Relaxed structures: Pm-3m MgPd(111) on P-31m Ta2N(0001)

4 cells of MgPd(111) on 3 of Ta2N(0001), with [01-1] along [1-100]; the film is strained by +2.9% and +2.9% in the plane and −1.4% along its normal. The learned potential PET-MAD placed the film on the substrate, for up to three pairs of terminations. DFT then relaxed up to 6 Å on each side of the interface, with the rest of the substrate held and the rest of the film rigid, and the same atoms of each slab alone.

The interface (28 Mg, 27 N, 28 Pd and 54 Ta atoms), relaxed in r2SCAN+rVV10:
137
Lattice="0 9.1437 0 -7.9187 -4.5719 0 0 0 40.32" pbc="T T F"
N -5.278 -3.046 6.887
N -7.915 -1.525 6.885
N -7.917 1.526 6.887
N -2.638 1.526 6.887
N -5.276 3.047 6.885
N -2.636 7.619 6.885
Ta -6.176 -1.554 7.832
Ta -3.48 0.001 7.833
Ta -6.178 1.562 7.834
Ta -0.899 1.562 7.834
Ta -3.537 3.018 7.832
Ta -6.119 4.573 7.833
Ta -0.84 4.573 7.833
Ta -3.538 6.134 7.834
Ta -0.897 7.59 7.832
N -7.916 -4.569 9.065
N -5.276 0.003 9.065
N -2.637 4.575 9.065
Ta -4.398 -1.527 10.248
Ta -7.04 -0.001 10.249
Ta -1.761 -0.001 10.249
Ta -7.038 3.045 10.248
Ta -1.758 3.045 10.248
Ta -4.4 4.571 10.249
Ta -7.037 -3.045 10.252
Ta -4.397 1.527 10.252
Ta -1.758 6.098 10.252
N -5.279 -3.046 11.489
N -2.64 -1.522 11.488
N -2.639 1.526 11.489
N -5.279 3.049 11.488
N 0 3.049 11.488
N 0 6.098 11.489
Ta -6.159 -1.524 12.742
Ta -3.519 0 12.742
Ta -6.159 1.524 12.742
Ta -0.88 1.524 12.742
Ta -3.52 3.048 12.742
Ta -6.159 4.572 12.742
Ta -0.88 4.572 12.742
Ta -3.52 6.096 12.742
Ta -0.88 7.62 12.742
N -5.279 0 13.954
N 0 0 13.954
N -2.64 4.572 13.954
Ta -7.034 -3.041 15.165
Ta -4.4 -1.529 15.168
Ta -7.04 -0.004 15.167
Ta -1.753 -0.019 15.162
Ta -4.395 1.527 15.151
Ta -7.055 3.043 15.162
Ta -1.752 3.049 15.153
Ta -4.401 4.577 15.152
Ta -1.762 6.09 15.187
N -5.284 -3.051 16.417
N -7.915 -1.532 16.418
N -2.621 1.517 16.385
N -5.289 3.057 16.384
N -0.007 6.111 16.432
N -2.617 7.618 16.432
Ta -3.519 0.017 17.624
Ta -6.138 1.529 17.625
Ta -3.503 3.069 17.579
Ta -6.151 -1.518 17.673
Ta -0.874 1.494 17.654
Ta -6.179 4.558 17.652
Ta -0.873 4.565 17.66
Ta -3.523 6.094 17.659
Ta -0.887 7.598 17.758
N -5.263 0.018 18.837
N -2.628 4.581 18.834
N -7.915 4.564 18.934
Ta -6.981 -2.976 20.002
Ta -4.244 -1.487 20.008
Ta -7.072 0.141 20.012
Ta -4.322 1.633 19.985
Ta -1.83 2.953 19.964
Ta -4.43 4.446 19.968
Ta -1.773 0.077 20.209
Ta -6.941 3.064 20.198
Ta -1.753 6.1 20.169
Pd -5.016 0.397 22.049
Pd -0.313 3.165 21.965
Pd -4.96 5.877 21.962
Pd -0.82 7.641 22.154
Mg -3.443 3.106 22.584
Mg -7.445 -3.846 22.805
Mg -3.328 -1.44 22.875
Mg -7.444 0.918 22.888
Pd -2.132 0.875 23.551
Pd -6.022 3.108 23.564
Pd -2.143 5.36 23.586
Pd -6.094 -1.486 23.846
Mg -4.733 0.846 24.617
Mg -0.827 3.104 24.6
Mg -4.74 5.362 24.595
Mg -0.786 7.686 24.705
Pd -3.43 3.107 25.391
Pd -7.386 -3.747 25.482
Pd -3.44 -1.476 25.506
Pd -7.389 0.806 25.512
Mg -2.114 0.832 26.322
Mg -6.053 3.107 26.324
Mg -2.119 5.373 26.327
Mg -6.071 -1.476 26.412
Pd -4.752 0.809 27.27
Pd -0.793 3.095 27.27
Pd -4.752 5.38 27.27
Pd -0.793 7.667 27.27
Mg -7.392 -3.763 28.164
Mg -3.432 -1.477 28.164
Mg -7.392 0.809 28.164
Mg -3.432 3.095 28.164
Pd -6.071 -1.478 29.051
Pd -2.112 0.808 29.051
Pd -6.071 3.094 29.051
Pd -2.112 5.38 29.051
Mg -4.752 0.807 29.905
Mg -0.792 3.093 29.905
Mg -4.752 5.379 29.905
Mg -0.792 7.665 29.905
Pd -7.391 -3.764 30.824
Pd -3.432 -1.478 30.824
Pd -7.391 0.808 30.824
Pd -3.432 3.094 30.824
Mg -6.073 -1.476 31.773
Mg -2.114 0.81 31.773
Mg -6.073 3.096 31.773
Mg -2.114 5.382 31.773
Pd -4.755 0.811 32.487
Pd -0.795 3.096 32.487
Pd -4.755 5.382 32.487
Pd -0.795 7.668 32.487
Mg -7.394 -3.762 33.478
Mg -3.435 -1.476 33.478
Mg -7.394 0.81 33.478
Mg -3.435 3.096 33.478

The strained slab of Pm-3m MgPd(111) alone (28 Mg and 28 Pd atoms), relaxed in r2SCAN+rVV10:
56
Lattice="0 9.1437 0 -7.9187 -4.5719 0 0 0 25.6" pbc="T T F"
Pd -4.7 0.836 7.148
Pd -0.741 3.122 7.148
Pd -4.7 5.408 7.148
Pd -0.741 7.694 7.148
Mg -7.344 -3.744 7.707
Mg -3.385 -1.458 7.707
Mg -7.344 0.828 7.707
Mg -3.385 3.114 7.707
Pd -6.026 -1.462 8.624
Pd -2.067 0.824 8.624
Pd -6.026 3.11 8.624
Pd -2.067 5.396 8.624
Mg -4.705 0.824 9.603
Mg -0.746 3.11 9.603
Mg -4.705 5.396 9.603
Mg -0.746 7.682 9.603
Pd -7.343 -3.745 10.454
Pd -3.383 -1.459 10.454
Pd -7.343 0.827 10.454
Pd -3.383 3.113 10.454
Mg -6.017 -1.449 11.316
Mg -2.058 0.837 11.316
Mg -6.017 3.123 11.316
Mg -2.058 5.409 11.316
Pd -4.699 0.833 12.233
Pd -0.74 3.119 12.233
Pd -4.699 5.405 12.233
Pd -0.74 7.691 12.233
Mg -7.339 -3.739 13.128
Mg -3.379 -1.453 13.128
Mg -7.339 0.833 13.128
Mg -3.379 3.119 13.128
Pd -6.018 -1.453 14.014
Pd -2.059 0.833 14.014
Pd -6.018 3.118 14.014
Pd -2.059 5.405 14.014
Mg -4.699 0.832 14.868
Mg -0.739 3.118 14.868
Mg -4.699 5.404 14.868
Mg -0.739 7.689 14.868
Pd -7.338 -3.739 15.788
Pd -3.379 -1.453 15.788
Pd -7.338 0.833 15.788
Pd -3.379 3.119 15.788
Mg -6.02 -1.451 16.736
Mg -2.061 0.834 16.736
Mg -6.02 3.12 16.736
Mg -2.061 5.406 16.736
Pd -4.702 0.835 17.45
Pd -0.742 3.121 17.45
Pd -4.702 5.407 17.45
Pd -0.742 7.693 17.45
Mg -7.341 -3.737 18.442
Mg -3.382 -1.451 18.442
Mg -7.341 0.835 18.442
Mg -3.382 3.12 18.442

The interface (28 Mg, 27 N, 28 Pd and 54 Ta atoms), relaxed in r2SCAN+rVV10:
137
Lattice="0 9.1437 0 -7.9187 -4.5719 0 0 0 40.32" pbc="T T F"
N -5.277 -3.045 6.806
N -7.917 1.527 6.806
N -2.637 1.527 6.806
Ta -6.161 -1.564 7.768
Ta -3.482 0.024 7.771
Ta -6.195 1.557 7.776
Ta -0.916 1.557 7.776
Ta -3.521 3.008 7.768
Ta -6.121 4.596 7.771
Ta -0.842 4.596 7.771
Ta -3.555 6.129 7.776
Ta -0.882 7.58 7.768
N -7.916 -4.567 8.98
N -5.277 0.004 8.98
N -2.637 4.576 8.98
Ta -7.032 -3.045 10.16
Ta -4.4 -1.53 10.153
Ta -7.043 0 10.154
Ta -1.764 0 10.154
Ta -4.393 1.527 10.16
Ta -7.039 3.042 10.153
Ta -1.76 3.042 10.153
Ta -4.403 4.572 10.154
Ta -1.753 6.099 10.16
N -5.277 -3.046 11.404
N -2.64 -1.522 11.4
N -7.917 1.526 11.404
N -2.638 1.526 11.404
N -5.28 3.049 11.4
N -0.001 3.049 11.4
Ta -6.159 -1.524 12.651
Ta -3.519 0 12.651
Ta -6.159 1.524 12.651
Ta -0.88 1.524 12.651
Ta -3.52 3.048 12.651
Ta -6.159 4.572 12.651
Ta -0.88 4.572 12.651
Ta -3.52 6.096 12.651
Ta -0.88 7.62 12.651
N -5.279 0 13.863
N 0 0 13.863
N -2.64 4.572 13.863
Ta -7.039 -3.048 15.076
Ta -4.399 -1.524 15.076
Ta -7.039 0 15.076
Ta -1.76 0 15.076
Ta -4.399 1.524 15.076
Ta -7.039 3.048 15.076
Ta -1.76 3.048 15.076
Ta -4.399 4.572 15.076
Ta -1.76 6.096 15.076
N -5.279 -3.048 16.326
N -7.912 -1.52 16.328
N -2.641 1.525 16.321
N -5.289 3.05 16.328
N -0.002 6.096 16.317
N -2.637 7.608 16.326
Ta -6.164 -1.542 17.602
Ta -3.526 -0.019 17.554
Ta -6.161 1.517 17.565
Ta -0.864 1.526 17.558
Ta -3.534 3.054 17.563
Ta -6.147 4.574 17.598
Ta -0.885 4.575 17.565
Ta -3.527 6.103 17.598
Ta -0.879 7.617 17.57
N -5.29 -0.011 18.757
N -7.905 4.567 18.759
N -2.642 4.588 18.76
Ta -1.806 0.036 19.894
Ta -4.34 1.537 19.885
Ta -1.764 2.995 19.89
Ta -7.102 -0.019 19.974
Ta -6.984 3.004 19.968
Ta -1.745 6.158 19.977
Ta -7.095 -3.054 20.094
Ta -4.373 -1.477 20.095
Ta -4.366 4.519 20.097
N -2.594 -1.49 20.998
N -5.27 2.981 21.003
N -0.056 3.071 21
Pd -5.605 0.984 22.101
Pd -1.619 4.37 22.108
Pd -5.275 6.079 22.141
Pd -0.676 8.361 22.103
Mg -2.624 1.526 22.679
Mg -6.883 -1.075 22.83
Mg -6.182 3.703 22.838
Mg -2.757 6.511 22.838
Pd -7.87 -3.28 23.837
Pd -4.18 -0.674 23.841
Pd -7.909 1.533 23.756
Pd -3.77 3.972 23.835
Mg -1.374 -0.782 24.714
Mg -5.271 1.577 24.717
Mg -1.27 3.767 24.715
Mg -5.278 -3.047 24.762
Pd -6.621 -0.779 25.543
Pd -2.643 1.519 25.466
Pd -6.585 3.787 25.543
Pd -2.633 6.112 25.541
Mg -0.005 6.088 26.424
Mg -3.964 -0.759 26.462
Mg -0.015 1.513 26.46
Mg -3.957 3.796 26.462
Pd -5.289 1.516 27.354
Pd -1.33 3.802 27.354
Pd -5.289 6.088 27.354
Pd -1.33 8.374 27.354
Mg -6.609 -0.77 28.248
Mg -2.65 1.516 28.248
Mg -6.609 3.802 28.248
Mg -2.65 6.088 28.248
Pd -3.969 -0.771 29.135
Pd -0.01 1.515 29.135
Pd -3.969 3.801 29.135
Pd -0.01 6.087 29.135
Mg -5.29 1.515 29.989
Mg -1.331 3.801 29.989
Mg -5.29 6.087 29.989
Mg -1.331 8.373 29.989
Pd -6.609 -0.77 30.908
Pd -2.65 1.516 30.908
Pd -6.609 3.801 30.908
Pd -2.65 6.087 30.908
Mg -3.969 -0.768 31.857
Mg -0.01 1.518 31.857
Mg -3.969 3.804 31.857
Mg -0.01 6.09 31.857
Pd -5.289 -3.053 32.571
Pd -1.329 -0.767 32.571
Pd -5.289 1.519 32.571
Pd -1.329 3.805 32.571
Mg -6.609 -0.767 33.562
Mg -2.65 1.519 33.562
Mg -6.609 3.805 33.562
Mg -2.65 6.091 33.562

The interface (28 Mg, 27 N, 28 Pd and 54 Ta atoms), relaxed in r2SCAN+rVV10:
137
Lattice="0 9.1437 0 -7.9187 -4.5719 0 0 0 40.32" pbc="T T F"
N -5.278 -3.046 6.926
N -7.915 -1.525 6.923
N -7.917 1.526 6.926
N -2.638 1.526 6.926
N -5.276 3.047 6.923
N -2.636 7.619 6.923
Ta -6.176 -1.554 7.871
Ta -3.48 0.001 7.872
Ta -6.178 1.562 7.873
Ta -0.899 1.562 7.873
Ta -3.537 3.018 7.871
Ta -6.119 4.573 7.872
Ta -0.84 4.573 7.872
Ta -3.538 6.134 7.873
Ta -0.897 7.59 7.871
N -7.916 -4.569 9.104
N -5.276 0.003 9.104
N -2.637 4.575 9.104
Ta -7.037 -3.045 10.29
Ta -4.398 -1.527 10.286
Ta -7.04 -0.001 10.287
Ta -1.761 -0.001 10.287
Ta -4.397 1.527 10.29
Ta -7.038 3.045 10.286
Ta -1.758 3.045 10.286
Ta -4.4 4.571 10.287
Ta -1.758 6.098 10.29
N -5.279 -3.046 11.527
N -2.64 -1.522 11.527
N -2.639 1.526 11.527
N -5.279 3.049 11.527
N 0 3.049 11.527
N 0 6.098 11.527
Ta -6.159 -1.524 12.78
Ta -3.519 0 12.78
Ta -6.159 1.524 12.78
Ta -0.88 1.524 12.78
Ta -3.52 3.048 12.78
Ta -6.159 4.572 12.78
Ta -0.88 4.572 12.78
Ta -3.52 6.096 12.78
Ta -0.88 7.62 12.78
N -5.279 0 13.993
N 0 0 13.993
N -2.64 4.572 13.993
Ta -7.03 -3.051 15.222
Ta -4.413 -1.531 15.217
Ta -7.034 -0.012 15.197
Ta -1.759 -0.003 15.191
Ta -4.398 1.533 15.19
Ta -1.762 3.046 15.193
Ta -7.035 3.056 15.198
Ta -4.398 4.581 15.216
Ta -1.763 6.104 15.194
N -2.639 -1.524 16.447
N -2.642 1.521 16.438
N -0.003 3.049 16.449
N -0.001 6.092 16.42
N -5.279 3.047 16.45
N -5.278 6.096 16.495
Ta -3.559 0.004 17.667
Ta -6.169 1.501 17.664
Ta -0.864 1.492 17.665
Ta -3.5 3.075 17.672
Ta -0.902 4.594 17.665
Ta -0.853 7.621 17.66
Ta -6.201 -1.54 17.755
Ta -6.129 4.55 17.752
Ta -3.511 6.139 17.752
N -5.309 -0.002 18.926
N -7.905 4.547 18.927
N -2.631 4.597 18.93
Ta -1.9 -0.129 19.898
Ta -4.436 1.706 19.895
Ta -1.576 2.992 19.902
Ta -7.05 -3.031 20.169
Ta -4.39 -1.515 20.184
Ta -7.079 0.052 20.209
Ta -7.061 2.986 20.198
Ta -4.412 4.579 20.171
Ta -1.7 6.099 20.205
Pd -2.632 1.507 21.942
Mg -5.286 -3.036 22.442
Mg -5.43 1.481 22.383
Mg -1.286 3.975 22.386
Mg -1.196 8.265 22.386
Pd -6.562 -0.891 22.702
Pd -6.492 3.919 22.674
Pd -2.787 6.138 22.689
Mg -3.924 -0.693 23.773
Mg -0.079 1.523 23.772
Mg -3.923 3.752 23.773
Mg -7.914 1.524 23.877
Pd -5.266 -3.029 24.91
Pd -5.296 1.54 24.882
Pd -1.292 3.836 24.885
Pd -1.316 8.367 24.884
Mg -2.636 1.531 25.547
Mg -6.587 -0.76 25.585
Mg -6.598 3.832 25.57
Mg -2.641 6.093 25.58
Pd -3.95 -0.751 26.537
Pd -0.011 1.522 26.536
Pd -3.963 3.798 26.537
Pd -7.918 1.53 26.585
Mg -5.28 -3.044 27.456
Mg -1.32 -0.758 27.456
Mg -5.28 1.528 27.456
Mg -1.32 3.814 27.456
Pd -6.6 -0.758 28.351
Pd -2.64 1.528 28.351
Pd -6.6 3.814 28.351
Pd -2.64 6.1 28.351
Mg -3.962 -0.759 29.265
Mg -0.003 1.527 29.265
Mg -3.962 3.813 29.265
Mg -0.003 6.099 29.265
Pd -5.283 -3.044 30.105
Pd -1.323 -0.758 30.105
Pd -5.283 1.528 30.105
Pd -1.323 3.814 30.105
Mg -6.604 -0.758 30.962
Mg -2.644 1.528 30.962
Mg -6.604 3.813 30.962
Mg -2.644 6.099 30.962
Pd -3.96 -0.756 31.983
Pd -0.001 1.53 31.983
Pd -3.96 3.816 31.983
Pd -0.001 6.102 31.983
Mg -5.282 -3.042 32.83
Mg -1.322 -0.756 32.83
Mg -5.282 1.53 32.83
Mg -1.322 3.816 32.83
Pd -6.601 -0.755 33.424
Pd -2.642 1.53 33.424
Pd -6.601 3.816 33.424
Pd -2.642 6.102 33.424

The strained slab of Pm-3m MgPd(111) alone (28 Mg and 28 Pd atoms), relaxed in r2SCAN+rVV10:
56
Lattice="0 9.1437 0 -7.9187 -4.5719 0 0 0 25.6" pbc="T T F"
Mg -5.285 -3.03 7.192
Mg -1.325 -0.745 7.192
Mg -5.286 1.542 7.192
Mg -1.326 3.828 7.192
Pd -6.599 -0.734 8.136
Pd -2.64 1.552 8.136
Pd -6.599 3.838 8.136
Pd -2.639 6.124 8.136
Mg -3.967 -0.747 8.851
Mg -0.007 1.539 8.851
Mg -3.967 3.825 8.851
Mg -0.007 6.111 8.852
Pd -5.292 -3.043 9.806
Pd -1.333 -0.757 9.806
Pd -5.292 1.528 9.806
Pd -1.333 3.814 9.806
Mg -6.61 -0.754 10.718
Mg -2.651 1.532 10.718
Mg -6.61 3.818 10.718
Mg -2.651 6.104 10.718
Pd -3.97 -0.753 11.582
Pd -0.01 1.533 11.582
Pd -3.97 3.819 11.582
Pd -0.01 6.105 11.583
Mg -5.299 -3.055 12.473
Mg -1.34 -0.769 12.473
Mg -5.299 1.517 12.473
Mg -1.34 3.803 12.473
Pd -6.619 -0.769 13.367
Pd -2.66 1.517 13.367
Pd -6.619 3.803 13.367
Pd -2.66 6.089 13.367
Mg -3.982 -0.77 14.281
Mg -0.022 1.516 14.281
Mg -3.982 3.802 14.281
Mg -0.022 6.088 14.281
Pd -5.302 -3.055 15.121
Pd -1.343 -0.769 15.121
Pd -5.302 1.517 15.121
Pd -1.343 3.803 15.121
Mg -6.623 -0.769 15.978
Mg -2.663 1.517 15.978
Mg -6.623 3.802 15.978
Mg -2.663 6.088 15.978
Pd -3.98 -0.767 16.999
Pd -0.02 1.519 16.999
Pd -3.98 3.805 16.999
Pd -0.02 6.091 16.999
Mg -5.301 -3.053 17.846
Mg -1.342 -0.767 17.846
Mg -5.301 1.519 17.846
Mg -1.342 3.805 17.846
Pd -6.62 -0.767 18.44
Pd -2.661 1.519 18.44
Pd -6.62 3.805 18.44
Pd -2.661 6.091 18.44
